Relaxed surfaces of GdMnCu4 (F-43m)

Miller indices refer to the conventional cell with roughly a = 7.1 Å. A slab's termination, or an adsorbate's site, needn't be the most stable one. Unless it was free, the lattice is the bulk crystal's, which may come from another functional.

A (111) slab (16 Cu, 4 Gd and 4 Mn atoms), relaxed in r2SCAN with the first 8 atoms held:
24
Lattice="5.0275 0 0 -2.5138 4.354 0 0 0 30.2884" pbc="T T F"
Mn 0 0 13.314
Cu 0 2.903 13.828
Gd 2.514 1.451 14.374
Cu 0 1.432 15.915
Cu -1.274 3.638 15.915
Cu 1.274 3.638 15.915
Mn 2.514 1.451 17.426
Cu 0 0 17.941
Cu 1.243 0.718 7.803
Cu 3.784 0.718 7.803
Cu 2.514 2.918 7.803
Mn 0 2.903 8.837
Cu 2.514 1.451 9.756
Gd 0 0 10.28
Cu -1.241 2.186 11.815
Cu 1.241 2.186 11.815
Cu 0 4.335 11.815
Gd 0 2.903 18.474
Cu 1.259 0.727 20.038
Cu 3.769 0.727 20.038
Cu 2.514 2.9 20.038
Mn 0 2.903 21.465
Cu 2.514 1.451 22.01
Gd 0 0 22.613

A (311) slab (24 Cu, 6 Gd and 6 Mn atoms, net moment 0.2 μB), relaxed in r2SCAN with the first 12 atoms held:
36
Lattice="5.0275 0 0 2.5138 8.3519 0 0 0 27.4392" pbc="T T F"
Mn 2.514 3.774 11.978
Cu 3.754 6.459 12.231
Cu 6.301 6.459 12.231
Cu 5.028 2.289 12.26
Gd 2.514 0.767 12.508
Cu 5.028 4.532 13.318
Mn 2.514 8.328 14.122
Cu 1.24 2.662 14.375
Cu 3.788 2.662 14.375
Cu 5.028 6.843 14.404
Gd 2.514 5.322 14.652
Cu 2.514 0.735 15.461
Mn 5.028 3.121 7.859
Cu 2.514 1.542 8.06
Cu 3.825 5.641 8.111
Cu 6.23 5.641 8.111
Gd 2.514 8.341 8.064
Cu 2.514 3.775 9.017
Mn 5.028 7.62 9.775
Cu 1.251 1.888 10.085
Cu 3.777 1.888 10.085
Cu 2.514 6.146 10.117
Gd 5.028 4.581 10.447
Cu 2.514 8.338 11.113
Mn 5.028 4.567 16.343
Cu 2.514 3.055 16.497
Cu 3.811 7.181 16.541
Cu 6.244 7.181 16.541
Gd 5.028 1.491 16.766
Cu 2.514 5.319 17.649
Mn 2.514 0.89 18.541
Cu 1.255 3.414 18.566
Cu 3.772 3.414 18.566
Cu 2.514 7.639 18.62
Gd 5.028 6.09 19.027
Cu 5.028 1.516 19.502

A (100) slab (48 Cu, 12 Gd and 12 Mn atoms), relaxed in r2SCAN:
72
Lattice="10.055 0 0 0 10.0672 0 0 0 26.0514" pbc="T T F"
Mn 5.034 2.497 7.987
Mn 0.006 7.531 7.987
Cu 7.373 1.249 8.702
Cu 2.682 1.251 8.706
Cu 2.676 3.779 8.697
Cu 7.38 3.778 8.705
Cu 2.346 6.283 8.702
Cu 7.71 6.284 8.706
Cu 2.353 8.812 8.705
Cu 7.704 8.813 8.697
Gd 0.003 0.234 9.316
Gd 10.052 4.822 9.331
Gd 5.031 5.268 9.316
Gd 5.025 9.856 9.331
Cu 1.312 2.52 10.387
Cu 3.813 2.52 10.401
Cu 6.244 2.508 10.405
Cu 8.741 2.512 10.392
Cu 1.216 7.542 10.405
Cu 3.714 7.546 10.392
Cu 6.34 7.553 10.387
Cu 8.84 7.554 10.401
Mn 2.525 5.017 11.182
Mn 7.529 5.016 11.205
Mn 2.501 10.05 11.205
Mn 7.553 10.051 11.182
Cu 0.009 1.24 12.117
Cu 5.018 1.196 12.114
Cu 5.035 3.843 12.107
Cu 10.048 3.796 12.117
Cu 10.045 6.23 12.114
Cu 5.036 6.274 12.117
Cu 5.02 8.83 12.117
Cu 0.007 8.877 12.107
Gd 2.536 2.549 13.009
Gd 7.518 2.5 13.013
Gd 2.49 7.534 13.013
Gd 7.563 7.582 13.009
Cu 1.241 0.01 13.9
Cu 8.865 0.009 13.922
Cu 1.188 5.021 13.923
Cu 3.838 5.042 13.922
Cu 6.269 5.043 13.9
Cu 8.813 5.02 13.898
Cu 3.785 10.054 13.898
Cu 6.215 10.055 13.923
Mn 0.006 2.485 14.839
Mn 5.034 7.519 14.839
Mn 5.019 2.491 14.861
Mn 10.046 7.525 14.861
Cu 7.537 1.206 15.632
Cu 2.517 1.302 15.637
Cu 7.536 3.712 15.638
Cu 2.523 3.808 15.626
Cu 2.509 6.24 15.632
Cu 7.545 6.336 15.637
Cu 2.509 8.745 15.638
Cu 7.551 8.841 15.626
Gd 5.251 5.026 16.691
Gd 9.831 5.018 16.689
Gd 0.224 10.06 16.691
Gd 4.803 10.052 16.689
Cu 6.279 2.336 17.327
Cu 8.802 2.34 17.322
Cu 1.251 2.675 17.317
Cu 3.779 2.673 17.323
Cu 1.251 7.37 17.327
Cu 3.774 7.373 17.322
Cu 6.279 7.708 17.317
Cu 8.806 7.707 17.323
Mn 2.512 5.008 18.055
Mn 7.539 10.042 18.055

A (110) slab (40 Cu, 10 Gd and 10 Mn atoms), relaxed in r2SCAN:
60
Lattice="8.7079 0 0 2.9026 8.2248 0 0 0 27.9827" pbc="T T F"
Cu 2.187 1.523 7.937
Cu 6.641 1.634 7.948
Gd 5.778 4.214 8.832
Gd 2.914 8.116 8.832
Mn 8.806 3.011 8.926
Cu 4.371 1.56 9.053
Cu 2.846 3.589 9.082
Cu 10.068 5.587 9.139
Mn 5.961 7.411 9.065
Cu 8.677 7.704 9.108
Cu 7.89 5.638 10.126
Cu 3.644 5.662 10.169
Cu 2.175 1.518 10.295
Cu 6.543 1.551 10.301
Mn 4.379 3.088 11.369
Cu 7.222 3.593 11.422
Cu 5.764 5.644 11.426
Mn 10.203 7.2 11.427
Cu 4.325 7.677 11.45
Cu 8.679 1.507 11.455
Gd 10.121 4.115 11.515
Gd 7.275 8.219 11.601
Cu 3.638 5.66 12.683
Cu 7.978 5.657 12.736
Cu 2.174 1.535 12.788
Cu 6.561 1.567 12.761
Gd 8.694 0 14.015
Cu 4.333 1.561 14.014
Mn 8.666 3.032 13.978
Cu 2.909 3.575 13.965
Gd 5.792 4.113 13.968
Cu 10.138 5.674 13.968
Mn 5.763 7.145 14.005
Cu 8.714 7.687 14.017
Cu 2.172 1.544 15.247
Cu 7.979 5.648 15.195
Cu 3.658 5.679 15.222
Cu 6.541 1.548 15.299
Gd 1.47 4.107 16.381
Gd 4.315 0.003 16.467
Cu 7.227 3.565 16.533
Cu 5.776 5.62 16.528
Cu 8.667 1.532 16.556
Mn 4.398 3.088 16.556
Mn 10.185 7.2 16.613
Cu 4.319 7.706 16.56
Cu 7.98 5.631 17.688
Cu 3.641 5.664 17.682
Cu 6.546 1.55 17.814
Cu 2.085 1.525 17.856
Cu 4.262 1.474 18.844
Mn 8.863 3.298 18.918
Cu 2.871 3.591 18.875
Cu 10.176 5.673 18.93
Cu 8.651 7.702 18.9
Mn 5.903 7.123 19.057
Gd 8.681 0.102 19.15
Gd 5.816 4.004 19.151
Cu 7.992 5.636 20.045
Cu 3.738 5.746 20.034

A (211) slab (64 Cu, 16 Gd and 16 Mn atoms), relaxed in r2SCAN with the first 36 atoms held:
96
Lattice="5.0275 0 0 0 24.6745 0 0 0 26.2551" pbc="T T F"
Cu 1.24 9.777 11.309
Cu 3.788 9.777 11.309
Cu 1.24 22.114 11.309
Cu 3.788 22.114 11.309
Gd 2.514 0.011 12.044
Mn 2.514 3.064 12.044
Cu 2.514 7.69 12.044
Gd 2.514 12.348 12.044
Mn 2.514 15.401 12.044
Cu 2.514 20.028 12.044
Cu 0 1.552 12.064
Cu 0 13.889 12.064
Cu 1.274 5.665 12.76
Cu 3.754 5.665 12.76
Cu 1.274 18.002 12.76
Cu 3.754 18.002 12.76
Cu 0 3.578 13.495
Gd 0 8.236 13.495
Cu 2.514 9.777 13.515
Mn 0 11.289 13.495
Cu 0 15.915 13.495
Gd 0 20.573 13.495
Cu 2.514 22.114 13.515
Mn 0 23.626 13.495
Cu 1.24 1.552 14.211
Cu 3.788 1.552 14.211
Cu 1.24 13.889 14.211
Cu 3.788 13.889 14.211
Gd 2.514 4.123 14.947
Mn 2.514 7.176 14.947
Cu 2.514 11.803 14.947
Gd 2.514 16.461 14.947
Mn 2.514 19.514 14.947
Cu 2.514 24.14 14.947
Cu 0 5.665 14.966
Cu 0 18.002 14.966
Gd 0 12.24 7.646
Gd 0 24.578 7.646
Cu 2.514 1.413 7.826
Cu 2.514 13.75 7.826
Mn 0 3.073 7.88
Mn 0 15.411 7.88
Cu 0 7.597 8.03
Cu 0 19.935 8.03
Cu 1.227 5.542 8.49
Cu 3.8 5.542 8.49
Cu 1.227 17.879 8.49
Cu 3.8 17.879 8.49
Cu 2.514 3.538 9.097
Gd 2.514 8.309 9.06
Cu 0 9.802 9.147
Cu 2.514 15.875 9.097
Gd 2.514 20.646 9.06
Cu 0 22.139 9.147
Mn 2.514 11.38 9.24
Mn 2.514 23.717 9.24
Cu 1.246 1.528 9.873
Cu 3.782 1.528 9.873
Cu 1.246 13.865 9.873
Cu 3.782 13.865 9.873
Cu 2.514 5.691 10.612
Mn 0 7.207 10.602
Cu 0 11.801 10.555
Cu 2.514 18.029 10.612
Mn 0 19.544 10.602
Cu 0 24.138 10.555
Gd 0 4.115 10.67
Gd 0 16.452 10.67
Cu 1.298 9.735 15.677
Cu 3.729 9.735 15.677
Cu 1.298 22.072 15.677
Cu 3.729 22.072 15.677
Gd 0 0.005 16.36
Cu 2.514 1.535 16.378
Cu 0 7.69 16.446
Gd 0 12.343 16.36
Cu 2.514 13.873 16.378
Cu 0 20.027 16.446
Mn 0 3.216 16.786
Mn 0 15.553 16.786
Cu 1.263 5.656 17.049
Cu 3.765 5.656 17.049
Cu 1.263 17.994 17.049
Cu 3.765 17.994 17.049
Cu 2.514 3.615 17.745
Cu 2.514 15.952 17.745
Cu 0 9.854 17.771
Mn 2.514 11.327 17.825
Cu 0 22.191 17.771
Mn 2.514 23.665 17.825
Gd 2.514 8.186 17.927
Gd 2.514 20.524 17.927
Cu 1.244 1.5 18.417
Cu 3.783 1.5 18.417
Cu 1.244 13.838 18.417
Cu 3.783 13.838 18.417
